Relaxed structures: Pa-3 CuS2(110) on Pm-3m NiAl(110)

1 cell of CuS2(110) on 4 of NiAl(110), with [001] along [001]; the film is strained by −0.8% and −0.8% in the plane and +1.0% along its normal. The learned potential PET-MAD placed the film on the substrate, for up to three pairs of terminations. DFT then relaxed up to 6 Å on each side of the interface, with the rest of the substrate held and the rest of the film rigid, and the same atoms of each slab alone.

The interface (24 Al, 12 Cu, 24 Ni and 24 S atoms), relaxed in r2SCAN+rVV10:
84
Lattice="5.7145 0 0 0 8.0815 0 0 0 38.4" pbc="T T F"
Al 1.428 0.004 7.344
Al 4.285 0.004 7.344
Al 1.428 4.044 7.344
Al 4.285 4.044 7.344
Ni 0 2.023 7.482
Ni 2.857 2.023 7.482
Ni 0 6.063 7.482
Ni 2.857 6.063 7.482
Al 1.428 2.02 9.404
Al 4.285 2.02 9.404
Al 1.428 6.061 9.404
Al 4.285 6.061 9.404
Ni 2.856 0 9.458
Ni 5.714 0 9.458
Ni 2.856 4.04 9.458
Ni 5.714 4.04 9.458
Al 1.428 0 11.436
Al 4.285 0 11.436
Ni 0 2.02 11.427
Ni 2.857 2.02 11.427
Al 1.428 4.041 11.436
Al 4.285 4.041 11.436
Ni 0 6.061 11.427
Ni 2.857 6.061 11.427
Ni 5.688 4.033 13.445
Ni 2.846 8.066 13.446
Ni 5.712 8.073 13.439
Al 1.417 2.008 13.479
Al 4.281 2.008 13.483
Ni 2.864 4.021 13.455
Al 1.42 6.052 13.468
Al 4.279 6.052 13.47
Al 1.388 4.03 15.387
Al 1.416 8.071 15.439
Al 4.27 8.074 15.416
Al 4.275 4.024 15.476
Ni 2.852 6.027 15.522
Ni 2.848 1.988 15.567
Ni 5.695 2.019 15.576
Ni 5.693 6.073 15.552
Ni 2.858 0.101 17.335
Ni 2.65 3.996 17.345
Ni 5.672 7.992 17.317
Ni 0.117 4.056 17.42
Al 4.271 6.032 17.593
Al 1.41 6.081 17.632
Al 1.385 1.985 17.73
Al 4.294 2.021 17.681
S 4.188 4.042 18.946
S 2.864 6.973 19.203
S 5.677 0.935 19.302
Cu 1.732 4.157 19.655
Cu 2.097 0.694 20.276
S 5.676 4.622 20.99
S 2.8 2.571 21.226
S 2.809 5.835 22.136
Cu 5.034 2.736 22.199
Cu 5.084 6.524 22.241
S 1.573 7.451 22.182
S 1.584 2.567 22.891
S 4.491 0.58 23.234
Cu 2.157 0.578 24.145
Cu 2.173 4.6 24.098
S 4.416 3.785 24.225
S 5.622 5.418 24.238
S 5.575 0.566 24.963
S 2.72 6.625 25.373
Cu 5.005 2.597 26.145
S 2.713 1.76 26.184
S 1.585 3.434 26.187
Cu 4.989 6.616 26.171
S 1.553 6.615 27.026
S 4.421 4.584 27.371
S 5.585 1.405 28.129
S 4.354 7.877 28.148
Cu 2.104 0.579 28.258
Cu 2.222 4.569 28.276
S 5.641 4.563 29.014
S 2.691 2.529 29.654
Cu 5.023 6.559 29.831
Cu 5.062 2.606 29.994
S 1.473 7.386 30.25
S 2.8 5.863 30.269
S 1.319 2.498 31.158

The strained slab of Pa-3 CuS2(110) alone (12 Cu and 24 S atoms), relaxed in r2SCAN+rVV10:
36
Lattice="5.7145 0 0 0 8.0815 0 0 0 25.6" pbc="T T F"
S 4.132 4.683 6.8
S 5.595 1.296 7.674
S 4.26 7.851 7.724
Cu 2.167 4.551 7.927
Cu 2.086 0.6 8.098
S 5.495 4.64 8.31
S 2.724 2.601 8.931
Cu 5.025 2.578 9.682
Cu 4.905 6.585 9.706
S 2.663 5.76 9.824
S 1.442 7.368 9.813
S 1.516 2.57 10.573
S 4.353 0.544 10.934
S 4.385 3.725 11.745
S 5.518 5.403 11.749
Cu 2.06 0.541 11.805
Cu 2.101 4.565 11.809
S 5.508 0.531 12.602
S 2.654 6.59 13.012
S 2.647 1.724 13.823
Cu 4.939 2.562 13.784
S 1.519 3.399 13.826
Cu 4.923 6.581 13.81
S 1.487 6.58 14.665
S 4.354 4.549 15.01
S 5.519 1.37 15.768
S 4.288 7.842 15.787
Cu 2.038 0.544 15.897
Cu 2.156 4.534 15.915
S 5.575 4.528 16.653
S 2.624 2.493 17.293
Cu 4.957 6.524 17.47
Cu 4.996 2.571 17.633
S 2.734 5.828 17.908
S 1.407 7.351 17.889
S 1.253 2.463 18.797
